Relaxed structures: Fm-3m BaS(100) on P42/mnm MgF2(100)

2 cells of BaS(100) on 3 of MgF2(100), with [011] along [010]; the film is strained by +1.5% and +0.5% in the plane and −0.1% along its normal. The learned potential PET-MAD placed the film on the substrate, for up to three pairs of terminations. DFT then relaxed up to 6 Å on each side of the interface, with the rest of the substrate held and the rest of the film rigid, and the same atoms of each slab alone.

The interface (12 Ba, 48 F, 24 Mg and 12 S atoms), relaxed in r2SCAN+rVV10:
96
Lattice="0 4.5863 0 -9.08 0 0 0 0 50.4" pbc="T T F"
F -6.054 1.638 7.174
F -3.028 1.638 7.174
F -0.001 1.638 7.174
Mg -7.567 2.237 8.156
Mg -4.541 2.237 8.156
Mg -1.514 2.237 8.156
F -6.054 3.308 9.003
F -3.027 3.308 9.003
F 0 3.308 9.003
F -7.567 0.953 9.616
F -4.541 0.953 9.616
F -1.514 0.953 9.616
Mg -6.054 0.003 10.494
Mg -3.027 0.003 10.494
Mg -0.001 0.003 10.494
F -7.567 3.659 11.382
F -4.54 3.659 11.382
F -1.514 3.659 11.382
F -6.053 1.375 11.903
F -3.027 1.375 11.903
F 0 1.375 11.903
Mg -7.567 2.293 12.804
Mg -4.54 2.293 12.804
Mg -1.513 2.293 12.804
F -6.053 3.198 13.709
F -3.027 3.198 13.709
F 0 3.198 13.709
F -7.567 0.905 14.192
F -4.54 0.905 14.192
F -1.513 0.905 14.192
Mg -6.053 0 15.097
Mg -3.027 0 15.097
Mg 0 0 15.097
F -7.567 3.682 16.002
F -4.54 3.682 16.002
F -1.513 3.682 16.002
F -6.053 1.388 16.485
F -3.027 1.388 16.485
F 0 1.388 16.485
Mg -7.567 2.293 17.39
Mg -4.54 2.293 17.39
Mg -1.513 2.293 17.39
F -6.053 3.198 18.295
F -3.027 3.198 18.295
F 0 3.198 18.295
F -7.567 0.905 18.778
F -4.54 0.905 18.778
F -1.513 0.905 18.778
Mg -6.053 0 19.683
Mg -3.027 0 19.683
Mg 0 0 19.683
F -7.581 3.634 20.527
F -4.526 3.635 20.528
F -1.513 3.645 20.58
F -6.053 1.304 21.149
F -2.996 1.349 21.157
F -0.031 1.349 21.157
Mg -7.604 2.306 21.967
Mg -4.502 2.307 21.969
Mg -1.514 2.34 22.094
F -6.053 3.285 22.643
F -9.059 3.33 22.864
F -3.048 3.33 22.866
F -7.569 1.069 23.521
F -4.537 1.068 23.522
F -1.513 1.088 23.671
Mg -6.053 4.539 24.033
Mg -9.015 0.001 24.455
Mg -3.091 0.002 24.461
F -7.411 3.574 24.98
F -4.696 3.572 24.978
F -1.512 3.644 25.091
S -8.387 0.753 27.25
S -3.711 0.753 27.244
Ba -6.05 2.993 27.223
Ba -1.508 2.944 27.505
Ba -8.301 0.714 30.484
Ba -3.796 0.713 30.483
S -6.048 3.013 30.458
S -1.509 3.018 30.585
S -8.319 0.719 33.688
S -3.779 0.719 33.688
Ba -6.049 3.013 33.688
Ba -1.509 3.013 33.688
Ba -8.319 0.719 36.878
Ba -3.779 0.719 36.878
S -6.049 3.013 36.878
S -1.509 3.013 36.878
S -8.318 0.725 40.083
S -3.778 0.725 40.083
Ba -6.044 3.017 40.076
Ba -1.504 3.017 40.076
Ba -8.315 0.719 43.198
Ba -3.775 0.719 43.198
S -6.047 3.014 43.198
S -1.507 3.014 43.198

The strained slab of Fm-3m BaS(100) alone (12 Ba and 12 S atoms), relaxed in r2SCAN+rVV10:
24
Lattice="0 4.5863 0 -9.08 0 0 0 0 30.24" pbc="T T F"
S -8.319 0.725 7.204
S -3.777 0.725 7.205
Ba -6.046 3.016 7.206
Ba -1.507 3.009 7.201
Ba -8.321 0.725 10.327
Ba -3.778 0.725 10.327
S -6.052 3.021 10.323
S -1.511 3.02 10.322
S -8.321 0.723 13.529
S -3.781 0.723 13.529
Ba -6.051 3.016 13.529
Ba -1.511 3.016 13.529
Ba -8.321 0.723 16.719
Ba -3.781 0.723 16.719
S -6.051 3.016 16.719
S -1.511 3.016 16.719
S -8.32 0.728 19.924
S -3.78 0.728 19.924
Ba -6.046 3.02 19.917
Ba -1.506 3.02 19.917
Ba -8.318 0.723 23.039
Ba -3.777 0.723 23.039
S -6.049 3.018 23.039
S -1.509 3.018 23.039
